Relaxed structures from a DFT study of the reaction O-H* + HfCl4 → O-HfCl3* + HCl (first ligand exchange) on hydroxylated monoclinic HfO2(-111), with 2.3 terminal OH and 2.3 bridging OH per nm²

They can include metastable forms and reference structures, such as a clean host or a free molecule. Learned potentials proposed many of the starting structures, and made any amorphous part.

A slab (Cl4H12Hf37O78), relaxed in r2SCAN+rVV10 with the first 45 atoms held:
131
Lattice="11.8704 0 0 -4.9449 11.0328 0 0 0 27.5" pbc="T T F"
H 5.751 0.775 6.004
H 0.148 4.439 6
H 6.411 8.122 6.001
O 6.536 0.742 6.556
O 0.933 4.409 6.553
O 7.196 8.091 6.554
H 7.313 2.317 6.789
H 1.708 5.995 6.787
H -3.897 9.674 6.787
O 7.827 3.063 7.194
O 2.221 6.74 7.193
O -3.384 10.418 7.194
O 10.59 0.437 7.717
O 4.985 4.115 7.717
O -0.62 7.793 7.717
O 4.18 0.523 7.891
O -1.425 4.201 7.891
O 4.84 7.878 7.891
O 1.743 1.992 8.309
Hf 9.5 2.307 8.263
O 8.008 5.67 8.308
Hf 3.895 5.984 8.263
O 2.403 9.348 8.307
Hf -1.71 9.662 8.263
Hf 6.26 0.164 8.485
O 8.253 0.694 8.528
Hf 3.756 2.563 8.468
Hf 0.655 3.841 8.484
O 2.648 4.372 8.528
Hf -1.849 6.241 8.467
Hf 6.92 7.519 8.484
O -2.957 8.05 8.527
Hf 4.416 9.918 8.467
Hf 0.508 0.409 8.787
Hf 6.774 4.087 8.787
Hf 1.168 7.764 8.787
O 5.817 2.115 9.188
O 0.213 5.793 9.187
O 6.478 9.47 9.187
O -0.555 2.245 9.378
O 5.71 5.923 9.378
O 0.105 9.6 9.378
O 8.502 3.201 9.728
O 2.897 6.879 9.728
O -2.708 10.556 9.728
O 3.696 2.769 10.443
O -1.896 6.431 10.423
O 4.352 10.121 10.437
O 6.612 0.147 10.797
O 1.015 3.822 10.797
O 7.267 7.517 10.782
O 0.202 0.301 10.939
O 6.467 3.975 10.946
O 0.869 7.651 10.935
Hf 5.491 1.987 11.316
Hf -0.095 5.641 11.289
Hf 6.133 9.338 11.288
Hf 0.392 9.629 11.538
O 4.223 0.415 11.614
Hf -0.275 2.286 11.567
O -1.383 4.091 11.626
Hf 5.992 5.958 11.57
O 4.883 7.765 11.62
O -1.598 9.044 11.649
O 9.621 1.673 11.676
Hf 8.508 3.473 11.749
O 4.029 5.354 11.686
Hf -2.698 10.87 11.738
Hf 2.911 7.165 11.76
Hf -2.839 7.476 11.929
Hf 8.348 0.123 12.004
Hf 2.774 3.786 12.012
O 8.064 5.472 12.3
O 1.745 1.798 12.365
O 2.427 9.139 12.362
O 7.233 1.955 12.521
O 1.649 5.622 12.51
O -3.991 9.314 12.515
O -1.031 6.704 12.803
O 4.555 2.988 12.884
O 5.206 10.343 12.858
O -0.324 2.546 13.603
O 6.025 6.221 13.6
O 0.348 9.853 13.567
O -2.42 10.852 13.868
O 8.737 3.531 13.96
O 3.23 7.193 13.959
O -3.177 7.353 14.014
O 2.408 3.622 14.112
O 3.052 11.021 14.081
Hf 7.798 5.399 14.415
Hf 1.412 1.672 14.507
Hf 2.128 9.037 14.514
O 0.016 5.056 14.735
Hf -3.615 9.29 14.674
O 5.607 1.385 14.775
Hf 2.006 5.576 14.829
Hf -1.054 6.921 14.75
O 6.285 8.718 14.841
Hf 5.141 10.566 14.817
Hf 7.616 1.896 14.928
Hf 4.426 3.135 14.895
O 0.255 0.053 15.029
O 0.931 7.431 15.003
Hf -0.605 10.805 15.032
Hf -1.297 3.503 15.108
Hf 4.979 7.168 15.134
O 9.69 1.512 15.331
O 6.508 3.801 15.308
O 4.147 5.168 15.289
O -2.279 5.451 15.435
O -1.623 8.931 15.418
O 3.2 1.56 15.525
O 3.913 9.056 15.541
O 0.393 2.71 16.11
O 6.853 6.297 16.075
O 1.019 10 16.078
H 0.929 3.429 16.535
H 1.573 10.73 16.516
O 7.322 0.997 16.72
O 1.761 4.984 16.727
H 7.524 7.73 16.765
O 8.011 8.593 16.805
H -3.018 8.431 17.248
Hf 6.306 4.822 17.265
H 2.499 5.006 17.346
H 7.957 1.099 17.432
Cl 8.604 3.605 17.351
Cl 4.595 3.139 17.674
Cl 4.552 6.791 17.667
Cl 6.96 5.37 19.461

A slab (Cl4H12Hf37O78), relaxed in r2SCAN+rVV10 with the first 45 atoms held:
131
Lattice="11.8704 0 0 -4.9449 11.0328 0 0 0 27.5" pbc="T T F"
H 5.751 0.775 6.004
H 0.148 4.439 6
H 6.411 8.122 6.001
O 6.536 0.742 6.556
O 0.933 4.409 6.553
O 7.196 8.091 6.554
H 7.313 2.317 6.789
H 1.708 5.995 6.787
H -3.897 9.674 6.787
O 7.827 3.063 7.194
O 2.221 6.74 7.193
O -3.384 10.418 7.194
O 10.59 0.437 7.717
O 4.985 4.115 7.717
O -0.62 7.793 7.717
O 4.18 0.523 7.891
O -1.425 4.201 7.891
O 4.84 7.878 7.891
O 1.743 1.992 8.309
Hf 9.5 2.307 8.263
O 8.008 5.67 8.308
Hf 3.895 5.984 8.263
O 2.403 9.348 8.307
Hf -1.71 9.662 8.263
Hf 6.26 0.164 8.485
O 8.253 0.694 8.528
Hf 3.756 2.563 8.468
Hf 0.655 3.841 8.484
O 2.648 4.372 8.528
Hf -1.849 6.241 8.467
Hf 6.92 7.519 8.484
O -2.957 8.05 8.527
Hf 4.416 9.918 8.467
Hf 0.508 0.409 8.787
Hf 6.774 4.087 8.787
Hf 1.168 7.764 8.787
O 5.817 2.115 9.188
O 0.213 5.793 9.187
O 6.478 9.47 9.187
O -0.555 2.245 9.378
O 5.71 5.923 9.378
O 0.105 9.6 9.378
O 8.502 3.201 9.728
O 2.897 6.879 9.728
O -2.708 10.556 9.728
O 3.696 2.77 10.443
O -1.895 6.433 10.425
O 4.353 10.117 10.437
O 6.61 0.147 10.794
O 1.014 3.823 10.798
O 7.269 7.518 10.785
O 0.203 0.3 10.939
O 6.466 3.974 10.945
O 0.868 7.65 10.937
Hf 5.489 1.988 11.316
Hf -0.096 5.642 11.293
Hf 6.136 9.337 11.288
Hf 0.392 9.629 11.538
O 4.221 0.416 11.612
Hf -0.274 2.285 11.567
O -1.381 4.09 11.632
Hf 5.992 5.957 11.569
O 4.885 7.765 11.623
O 9.621 1.673 11.669
Hf 8.509 3.471 11.747
O 4.028 5.354 11.685
O -1.598 9.045 11.655
Hf -2.698 10.872 11.737
Hf 2.912 7.165 11.76
Hf -2.838 7.473 11.937
Hf 8.347 0.123 11.998
Hf 2.773 3.786 12.014
O 8.065 5.469 12.297
O 1.744 1.801 12.363
O 2.43 9.139 12.358
O 7.232 1.953 12.518
O 1.65 5.622 12.512
O -3.988 9.316 12.521
O -1.036 6.701 12.811
O 4.555 2.99 12.886
O 5.213 10.354 12.85
O -0.327 2.527 13.607
O 6.022 6.208 13.599
O 0.361 9.872 13.561
O -2.436 10.866 13.87
O 8.737 3.521 13.956
O 3.23 7.199 13.958
O -3.192 7.343 14.024
O 2.405 3.617 14.115
O 3.055 11.02 14.074
Hf 7.797 5.39 14.411
Hf 1.413 1.67 14.513
Hf 2.127 9.038 14.512
O 0.018 5.048 14.736
Hf -3.609 9.29 14.674
O 5.605 1.388 14.771
Hf 2.003 5.577 14.829
Hf -1.062 6.919 14.762
O 6.276 8.717 14.812
Hf 5.141 10.566 14.808
Hf 7.612 1.892 14.918
Hf 4.426 3.137 14.899
O 0.929 7.432 14.998
Hf -0.607 10.804 15.029
O 0.261 0.041 15.081
Hf -1.295 3.499 15.109
Hf 4.98 7.167 15.125
O 9.686 1.51 15.339
O 6.515 3.8 15.314
O 4.14 5.172 15.283
O -2.281 5.432 15.428
O -1.615 8.928 15.352
O 3.202 1.561 15.531
O 3.914 9.065 15.541
O 0.392 2.707 16.118
O 6.87 6.295 16.075
O 1.017 10.003 16.075
H 0.926 3.432 16.536
H 1.568 10.733 16.515
O 7.317 1.008 16.716
O 1.761 4.983 16.727
H 7.598 7.687 16.749
O -3.837 8.576 16.854
Hf 6.341 4.822 17.276
H 2.5 5 17.344
H 7.964 1.108 17.418
Cl 8.613 3.614 17.383
H 7.469 9.064 17.463
Cl 4.602 3.164 17.675
Cl 4.577 6.819 17.659
Cl 6.946 5.381 19.483

A slab (Cl4H12Hf37O78), relaxed in r2SCAN+rVV10 with the first 45 atoms held:
131
Lattice="11.8704 0 0 -4.9449 11.0328 0 0 0 27.5" pbc="T T F"
H 5.751 0.775 6.004
H 0.148 4.439 6
H 6.411 8.122 6.001
O 6.536 0.742 6.556
O 0.933 4.409 6.553
O 7.196 8.091 6.554
H 7.313 2.317 6.789
H 1.708 5.995 6.787
H -3.897 9.674 6.787
O 7.827 3.063 7.194
O 2.221 6.74 7.193
O -3.384 10.418 7.194
O 10.59 0.437 7.717
O 4.985 4.115 7.717
O -0.62 7.793 7.717
O 4.18 0.523 7.891
O -1.425 4.201 7.891
O 4.84 7.878 7.891
O 1.743 1.992 8.309
Hf 9.5 2.307 8.263
O 8.008 5.67 8.308
Hf 3.895 5.984 8.263
O 2.403 9.348 8.307
Hf -1.71 9.662 8.263
Hf 6.26 0.164 8.485
O 8.253 0.694 8.528
Hf 3.756 2.563 8.468
Hf 0.655 3.841 8.484
O 2.648 4.372 8.528
Hf -1.849 6.241 8.467
Hf 6.92 7.519 8.484
O -2.957 8.05 8.527
Hf 4.416 9.918 8.467
Hf 0.508 0.409 8.787
Hf 6.774 4.087 8.787
Hf 1.168 7.764 8.787
O 5.817 2.115 9.188
O 0.213 5.793 9.187
O 6.478 9.47 9.187
O -0.555 2.245 9.378
O 5.71 5.923 9.378
O 0.105 9.6 9.378
O 8.502 3.201 9.728
O 2.897 6.879 9.728
O -2.708 10.556 9.728
O 3.715 2.79 10.442
O -1.901 6.457 10.425
O 4.362 10.144 10.433
O 6.618 0.18 10.798
O 1.023 3.816 10.8
O 7.275 7.507 10.771
O 0.202 0.302 10.94
O 0.862 7.664 10.944
O 6.473 3.969 10.95
Hf 5.48 1.989 11.318
Hf -0.105 5.655 11.29
Hf 6.151 9.334 11.291
O 4.209 0.41 11.549
Hf -0.265 2.28 11.543
Hf 6.001 5.96 11.54
O -1.382 4.091 11.581
O 4.877 7.772 11.569
Hf 0.388 9.663 11.565
O 9.615 1.689 11.685
Hf 8.516 3.507 11.745
O 4.039 5.345 11.717
Hf 2.906 7.175 11.739
O -1.566 9.038 11.723
Hf -2.696 10.844 11.761
Hf 8.363 0.125 11.986
Hf 2.78 3.775 12.014
Hf -2.853 7.477 11.972
O 8.047 5.48 12.334
O 2.417 9.173 12.319
O 1.774 1.783 12.359
O 1.643 5.626 12.485
O -3.981 9.301 12.489
O 7.229 1.954 12.577
O -1.078 6.655 12.826
O 4.541 2.88 12.927
O 5.193 10.35 12.854
O 6.035 6.318 13.542
O -0.281 2.547 13.568
O 0.445 10.122 13.613
O 8.86 3.554 13.903
O 3.22 7.242 13.871
O -2.399 10.836 13.934
O 8.034 0.021 14.111
O 2.415 3.678 14.098
O -3.171 7.349 14.071
Hf 2.165 9.044 14.45
Hf 1.488 1.675 14.486
Hf 7.746 5.392 14.485
O 6.487 3.796 14.725
O -0.007 5.076 14.712
O 6.27 8.776 14.742
Hf 7.683 1.995 14.753
Hf 1.986 5.639 14.752
Hf -1.114 6.889 14.784
O 0.891 7.449 14.823
Hf -3.617 9.288 14.809
Hf 5.165 10.573 14.82
Hf 4.482 3.317 14.934
O 0.243 0.112 14.999
Hf -1.22 3.504 15.039
Hf 5.019 7.188 15.011
Hf -0.624 10.77 15.194
O 4.056 5.317 15.277
O 3.319 1.636 15.389
O 9.651 1.573 15.395
O -1.532 8.91 15.386
O 3.933 9.012 15.539
O 5.811 1.444 15.592
O -2.334 5.352 15.562
O 1.097 9.807 16.029
O 0.451 2.729 16.087
O 6.677 6.379 16.071
H 0.962 3.478 16.487
H 7.194 7.096 16.521
O 1.709 5.104 16.684
O -3.887 8.696 16.723
O 7.741 2.575 16.877
H 1.442 9.8 16.933
H 8.58 2.333 17.29
H 2.456 5.039 17.285
H -3.147 8.715 17.335
Cl 4.628 3.556 17.541
Hf 6.14 1.584 17.75
Cl 4.149 0.05 17.873
Cl 2.813 10.853 18.199
Cl 6.347 2.301 19.981

A slab (Cl4H12Hf37O78), relaxed in r2SCAN+rVV10 with the first 45 atoms held:
131
Lattice="11.8704 0 0 -4.9449 11.0328 0 0 0 27.5" pbc="T T F"
H 5.751 0.775 6.004
H 0.148 4.439 6
H 6.411 8.122 6.001
O 6.536 0.742 6.556
O 0.933 4.409 6.553
O 7.196 8.091 6.554
H 7.313 2.317 6.789
H 1.708 5.995 6.787
H -3.897 9.674 6.787
O 7.827 3.063 7.194
O 2.221 6.74 7.193
O -3.384 10.418 7.194
O 10.59 0.437 7.717
O 4.985 4.115 7.717
O -0.62 7.793 7.717
O 4.18 0.523 7.891
O -1.425 4.201 7.891
O 4.84 7.878 7.891
O 1.743 1.992 8.309
Hf 9.5 2.307 8.263
O 8.008 5.67 8.308
Hf 3.895 5.984 8.263
O 2.403 9.348 8.307
Hf -1.71 9.662 8.263
Hf 6.26 0.164 8.485
O 8.253 0.694 8.528
Hf 3.756 2.563 8.468
Hf 0.655 3.841 8.484
O 2.648 4.372 8.528
Hf -1.849 6.241 8.467
Hf 6.92 7.519 8.484
O -2.957 8.05 8.527
Hf 4.416 9.918 8.467
Hf 0.508 0.409 8.787
Hf 6.774 4.087 8.787
Hf 1.168 7.764 8.787
O 5.817 2.116 9.188
O 0.213 5.793 9.187
O 6.478 9.47 9.187
O -0.556 2.245 9.378
O 5.71 5.923 9.378
O 0.104 9.6 9.378
O 8.502 3.201 9.728
O 2.897 6.879 9.728
O -2.708 10.556 9.728
O 3.692 2.765 10.438
O -1.909 6.446 10.442
O 4.369 10.107 10.423
O 6.607 0.162 10.782
O 1.006 3.825 10.798
O 7.28 7.499 10.797
O 0.209 0.295 10.935
O 6.467 3.979 10.939
O 0.862 7.652 10.946
Hf 5.473 1.983 11.288
Hf -0.115 5.665 11.316
Hf 6.171 9.318 11.289
Hf -0.268 2.273 11.538
O 4.223 0.41 11.62
O 9.612 1.689 11.648
O -1.383 4.092 11.614
Hf 5.991 5.963 11.567
O 4.883 7.768 11.626
Hf 0.387 9.636 11.57
Hf 8.512 3.515 11.737
O 4.016 5.351 11.675
Hf 2.903 7.15 11.748
O -1.577 9.031 11.687
Hf -2.694 10.843 11.76
Hf 8.371 0.12 11.929
Hf 2.742 3.801 12.004
Hf -2.831 7.463 12.012
O 2.458 9.149 12.3
O 1.767 1.784 12.362
O 8.01 5.475 12.364
O 7.22 1.959 12.515
O 1.628 5.632 12.521
O -3.956 9.3 12.51
O 5.234 10.382 12.803
O 4.546 2.987 12.858
O -1.05 6.666 12.884
O -0.313 2.498 13.566
O 5.941 6.223 13.603
O 0.419 9.898 13.601
O 8.79 3.497 13.868
O 3.132 7.209 13.959
O -2.376 10.872 13.958
O 3.088 11.03 14.014
O 2.392 3.665 14.081
O -3.198 7.299 14.111
Hf 2.193 9.077 14.414
Hf 1.468 1.682 14.513
Hf 7.677 5.35 14.507
Hf 7.595 1.935 14.674
O 6.281 8.733 14.734
O 5.624 1.362 14.841
Hf 4.481 3.21 14.818
O 0.001 5.063 14.773
Hf -3.6 9.254 14.827
Hf 5.211 10.598 14.75
Hf 2.01 5.573 14.924
Hf -1.179 6.813 14.895
O 0.27 0.076 15.004
Hf -1.265 3.45 15.031
O 6.52 3.73 15.029
Hf 4.969 7.18 15.109
Hf -0.628 10.845 15.134
O 4.084 5.19 15.33
O 0.904 7.478 15.31
O -1.462 8.846 15.284
O 9.587 1.576 15.418
O 3.986 9.128 15.435
O 3.253 1.701 15.542
O 9.465 5.237 15.526
O 0.359 2.646 16.077
O 6.658 6.387 16.11
O 1.249 9.974 16.076
H 0.913 3.376 16.515
H 7.194 7.107 16.534
O 1.716 4.679 16.718
O -3.845 8.661 16.726
H 6.865 0.374 16.766
O 7.352 1.238 16.805
H 8.194 1.077 17.247
Hf 0.71 8.498 17.268
H -3.108 8.684 17.344
H 2.349 4.786 17.432
Cl 3.004 7.285 17.357
Cl -1.008 6.82 17.673
Cl -1.052 10.465 17.665
Cl 1.357 9.051 19.465

A slab (Cl3H11Hf37O78), relaxed in r2SCAN+rVV10 with the first 45 atoms held:
129
Lattice="11.8704 0 0 -4.9449 11.0328 0 0 0 27.5" pbc="T T F"
H 5.751 0.775 6.004
H 0.148 4.439 6
H 6.411 8.122 6.001
O 6.536 0.742 6.556
O 0.933 4.409 6.553
O 7.196 8.091 6.554
H 7.313 2.317 6.789
H 1.708 5.995 6.787
H -3.897 9.674 6.787
O 7.827 3.063 7.194
O 2.221 6.74 7.193
O -3.384 10.418 7.194
O 10.59 0.437 7.717
O 4.985 4.115 7.717
O -0.62 7.793 7.717
O 4.18 0.523 7.891
O -1.425 4.201 7.891
O 4.84 7.878 7.891
O 1.743 1.992 8.309
Hf 9.5 2.307 8.263
O 8.008 5.67 8.308
Hf 3.895 5.984 8.263
O 2.403 9.348 8.307
Hf -1.71 9.662 8.263
Hf 6.26 0.164 8.485
O 8.253 0.694 8.528
Hf 3.756 2.563 8.468
Hf 0.655 3.841 8.484
O 2.648 4.372 8.528
Hf -1.849 6.241 8.467
Hf 6.92 7.519 8.484
O -2.957 8.05 8.527
Hf 4.416 9.918 8.467
Hf 0.508 0.409 8.787
Hf 6.774 4.087 8.787
Hf 1.168 7.764 8.787
O 5.817 2.115 9.188
O 0.213 5.793 9.187
O 6.478 9.47 9.187
O -0.555 2.245 9.378
O 5.71 5.923 9.378
O 0.105 9.6 9.378
O 8.502 3.201 9.728
O 2.897 6.879 9.728
O -2.708 10.556 9.728
O 3.711 2.784 10.449
O -1.897 6.456 10.427
O 4.352 10.122 10.431
O 6.612 0.165 10.799
O 1.026 3.827 10.803
O 7.271 7.498 10.77
O 0.2 0.302 10.935
O 6.47 3.969 10.946
O 0.869 7.664 10.942
Hf 5.471 1.991 11.323
Hf -0.098 5.656 11.292
Hf 6.15 9.324 11.286
Hf -0.266 2.284 11.533
Hf 5.996 5.954 11.547
O 4.214 0.41 11.598
O -1.385 4.096 11.569
O 4.881 7.767 11.603
Hf 0.397 9.644 11.562
O 9.614 1.685 11.685
Hf 8.518 3.507 11.736
O 4.029 5.353 11.712
O -1.572 9.037 11.702
Hf -2.704 10.844 11.746
Hf 2.903 7.184 11.766
Hf 8.359 0.106 11.98
Hf 2.78 3.788 12.032
Hf -2.85 7.473 11.969
O 8.034 5.478 12.333
O 1.771 1.788 12.353
O 2.421 9.162 12.375
O 1.638 5.641 12.507
O -3.984 9.291 12.474
O 7.229 1.95 12.555
O -1.061 6.667 12.835
O 5.202 10.353 12.834
O 4.563 2.922 12.941
O -0.273 2.589 13.548
O 5.994 6.246 13.568
O 0.419 10.008 13.601
O 8.853 3.558 13.886
O 3.198 7.23 13.934
O -2.453 10.826 13.899
O 8.039 0.009 14.099
O 2.424 3.697 14.105
O -3.19 7.328 14.061
Hf 1.448 1.686 14.477
Hf 7.739 5.385 14.49
Hf 2.112 9.086 14.578
Hf 7.68 1.981 14.705
O 0.008 5.089 14.733
O 6.25 8.748 14.705
Hf 1.997 5.63 14.811
Hf -1.111 6.882 14.793
Hf -3.649 9.263 14.791
Hf 5.164 10.562 14.792
O 6.536 3.772 14.863
O 0.23 0.096 14.988
Hf 4.498 3.265 14.969
Hf -1.225 3.51 15.031
Hf 5.002 7.16 15.037
O 0.894 7.475 14.997
Hf -0.716 10.756 15.06
O 5.702 1.39 15.266
O 9.695 1.587 15.329
O -1.546 8.883 15.316
O 3.257 1.64 15.363
O 4.07 5.284 15.402
O -2.335 5.342 15.564
O 3.94 9.038 15.583
O 0.426 2.722 16.082
O 6.692 6.388 16.08
O 1.166 10.117 16.153
H 0.952 3.464 16.49
H 7.209 7.111 16.519
O 1.716 5.003 16.72
O -3.895 8.696 16.711
O 7.693 1.763 16.844
H 8.557 1.643 17.249
Hf 6.026 0.684 17.342
H 2.474 4.937 17.307
H -3.158 8.765 17.324
Cl 4.932 2.997 17.648
Cl -1.256 10.887 17.69
Cl 7.058 0 19.341

A slab (Cl3H11Hf37O78), relaxed in r2SCAN+rVV10 with the first 45 atoms held:
129
Lattice="11.8704 0 0 -4.9449 11.0328 0 0 0 27.5" pbc="T T F"
H 5.751 0.775 6.004
H 0.148 4.439 6
H 6.411 8.122 6.001
O 6.536 0.742 6.556
O 0.933 4.409 6.553
O 7.196 8.091 6.554
H 7.313 2.317 6.789
H 1.708 5.995 6.787
H -3.897 9.674 6.787
O 7.827 3.063 7.194
O 2.221 6.74 7.193
O -3.384 10.418 7.194
O 10.59 0.437 7.717
O 4.985 4.115 7.717
O -0.62 7.793 7.717
O 4.18 0.523 7.891
O -1.425 4.201 7.891
O 4.84 7.878 7.891
O 1.743 1.992 8.309
Hf 9.5 2.307 8.263
O 8.008 5.67 8.308
Hf 3.895 5.984 8.263
O 2.403 9.348 8.307
Hf -1.71 9.662 8.263
Hf 6.26 0.164 8.485
O 8.253 0.694 8.528
Hf 3.756 2.563 8.468
Hf 0.655 3.841 8.484
O 2.648 4.372 8.528
Hf -1.849 6.241 8.467
Hf 6.92 7.519 8.484
O -2.957 8.05 8.527
Hf 4.416 9.918 8.467
Hf 0.508 0.409 8.787
Hf 6.774 4.087 8.787
Hf 1.168 7.764 8.787
O 5.817 2.115 9.188
O 0.213 5.793 9.187
O 6.478 9.47 9.187
O -0.555 2.245 9.378
O 5.71 5.923 9.378
O 0.105 9.6 9.378
O 8.502 3.201 9.728
O 2.897 6.879 9.728
O -2.708 10.556 9.728
O 3.708 2.774 10.446
O -1.897 6.461 10.428
O 4.354 10.132 10.433
O 6.611 0.155 10.801
O 1.025 3.828 10.796
O 7.273 7.501 10.773
O 0.2 0.303 10.937
O 6.468 3.97 10.945
O 0.87 7.667 10.942
Hf 5.482 1.986 11.319
Hf -0.104 5.656 11.292
Hf 6.147 9.328 11.289
Hf -0.265 2.289 11.535
Hf 6.001 5.954 11.544
O 4.219 0.407 11.617
O -1.388 4.098 11.565
O 4.882 7.765 11.598
Hf 0.391 9.646 11.578
O 9.624 1.686 11.69
Hf 8.513 3.501 11.745
O 4.03 5.348 11.7
Hf 2.907 7.168 11.744
O -1.573 9.039 11.703
Hf -2.705 10.844 11.746
Hf 8.361 0.123 11.989
Hf 2.774 3.787 12.018
Hf -2.85 7.473 11.973
O 8.037 5.476 12.332
O 1.772 1.786 12.352
O 2.433 9.155 12.357
O 7.233 1.945 12.537
O 1.635 5.643 12.5
O -3.98 9.296 12.478
O -1.053 6.675 12.838
O 5.193 10.348 12.841
O 4.559 2.923 12.925
O -0.248 2.634 13.543
O 5.998 6.243 13.564
O 0.433 9.977 13.639
O 8.849 3.564 13.901
O 3.2 7.227 13.91
O -2.437 10.832 13.91
O 2.426 3.71 14.089
O -3.187 7.324 14.063
O 3.075 11.018 14.117
Hf 1.437 1.694 14.477
Hf 7.74 5.37 14.489
Hf 2.173 9.041 14.481
O 0.012 5.099 14.747
O 6.263 8.739 14.708
Hf 7.707 1.971 14.779
O 6.517 3.759 14.841
Hf 1.992 5.631 14.814
Hf -1.112 6.883 14.797
Hf -3.64 9.256 14.801
Hf 5.169 10.564 14.802
Hf 4.488 3.283 14.926
O 0.244 0.088 14.975
Hf -1.231 3.504 15.045
Hf 5.019 7.158 15.037
O 0.917 7.494 15.046
Hf -0.743 10.786 15.081
O 9.754 1.561 15.228
O 5.675 1.316 15.259
O -1.534 8.874 15.325
O 3.246 1.679 15.36
O 4.066 5.287 15.381
O -2.333 5.349 15.564
O 3.943 9.006 15.572
O 0.431 2.721 16.083
O 6.689 6.376 16.083
O 1.224 10.073 16.254
H 0.956 3.458 16.499
H 7.21 7.094 16.527
O 1.731 5.007 16.725
O 7.974 8.687 16.715
O 7.698 1.862 16.782
H 1.028 9.387 16.909
H 2.496 4.931 17.304
H -3.173 8.778 17.342
Hf 6.12 1.027 17.36
Cl -1.223 10.904 17.613
Cl 4.899 3.154 17.66
Cl 1.869 11.03 19.37

A slab (Cl3H11Hf37O78), relaxed in r2SCAN+rVV10 with the first 45 atoms held:
129
Lattice="11.8704 0 0 -4.9449 11.0328 0 0 0 27.5" pbc="T T F"
H 5.751 0.775 6.004
H 0.148 4.439 6
H 6.411 8.122 6.001
O 6.536 0.742 6.556
O 0.933 4.409 6.553
O 7.196 8.091 6.554
H 7.313 2.317 6.789
H 1.708 5.995 6.787
H -3.897 9.674 6.787
O 7.827 3.063 7.194
O 2.221 6.74 7.193
O -3.384 10.418 7.194
O 10.59 0.437 7.717
O 4.985 4.115 7.717
O -0.62 7.793 7.717
O 4.18 0.523 7.891
O -1.425 4.201 7.891
O 4.84 7.878 7.891
O 1.743 1.992 8.309
Hf 9.5 2.307 8.263
O 8.008 5.67 8.308
Hf 3.895 5.984 8.263
O 2.403 9.348 8.307
Hf -1.71 9.662 8.263
Hf 6.26 0.164 8.485
O 8.253 0.694 8.528
Hf 3.756 2.563 8.468
Hf 0.655 3.841 8.484
O 2.648 4.372 8.528
Hf -1.849 6.241 8.467
Hf 6.92 7.519 8.484
O -2.957 8.05 8.527
Hf 4.416 9.918 8.467
Hf 0.508 0.409 8.787
Hf 6.774 4.087 8.787
Hf 1.168 7.764 8.787
O 5.817 2.115 9.188
O 0.213 5.793 9.187
O 6.478 9.47 9.187
O -0.555 2.245 9.378
O 5.71 5.923 9.378
O 0.105 9.6 9.378
O 8.502 3.201 9.728
O 2.897 6.879 9.728
O -2.708 10.556 9.728
O 3.696 2.756 10.43
O -1.908 6.451 10.439
O 4.359 10.118 10.434
O 6.606 0.141 10.787
O 1.006 3.82 10.785
O 7.283 7.507 10.799
O 0.208 0.292 10.941
O 6.476 3.984 10.938
O 0.862 7.661 10.941
Hf 5.492 1.974 11.29
Hf -0.12 5.658 11.303
Hf 6.153 9.331 11.296
Hf -0.268 2.272 11.538
Hf 5.999 5.962 11.542
O 4.224 0.412 11.635
O -1.381 4.085 11.609
O 4.885 7.773 11.61
Hf 0.387 9.634 11.581
O 9.626 1.676 11.664
Hf 8.513 3.488 11.749
O 4.022 5.367 11.666
Hf 2.901 7.18 11.747
O -1.588 9.03 11.684
Hf -2.691 10.841 11.757
Hf 8.358 0.12 11.977
Hf 2.757 3.808 11.964
Hf -2.831 7.461 12.013
O 1.778 1.778 12.358
O 8.044 5.473 12.368
O 2.418 9.158 12.358
O 7.23 1.943 12.49
O 1.632 5.639 12.487
O -3.973 9.304 12.531
O 4.562 3.026 12.823
O 5.207 10.357 12.846
O -1.055 6.658 12.868
O -0.283 2.528 13.563
O 5.994 6.232 13.571
O 0.338 9.871 13.627
O 8.799 3.48 13.896
O 3.209 7.199 13.907
O 2.421 3.688 14.038
O -2.385 10.844 13.975
O -3.134 7.356 14.139
O 3.087 11.021 14.076
Hf 1.467 1.688 14.493
Hf 7.734 5.338 14.495
Hf 2.113 9.035 14.501
O 5.6 1.412 14.744
O -0.001 5.043 14.747
O 6.256 8.751 14.745
Hf 7.599 1.922 14.81
Hf 4.498 3.258 14.776
Hf 1.996 5.598 14.797
Hf -3.66 9.295 14.789
Hf 5.136 10.569 14.807
Hf -1.08 6.809 14.878
O 0.232 0.096 14.986
Hf -1.266 3.433 15.036
O 6.517 3.777 14.989
Hf 4.994 7.151 15.029
O 0.914 7.429 14.971
Hf -0.58 10.914 15.131
O 9.669 1.555 15.41
O 4.071 5.26 15.39
O 3.263 1.757 15.48
O 9.506 5.252 15.518
O -1.528 8.922 15.594
O 3.926 9.013 15.558
O 0.426 2.696 16.08
O 6.678 6.376 16.095
O 1.151 10.063 16.074
H 0.944 3.447 16.485
H 1.646 10.78 16.542
H 7.177 7.074 16.559
O 7.314 1.369 16.737
O 1.741 4.937 16.697
O -3.811 8.797 16.79
H 8.072 1.37 17.328
H 2.506 4.887 17.276
Cl -0.85 6.76 17.622
Hf -2.124 8.819 17.643
Cl 3.721 0.035 17.772
Cl -2.711 8.676 19.928
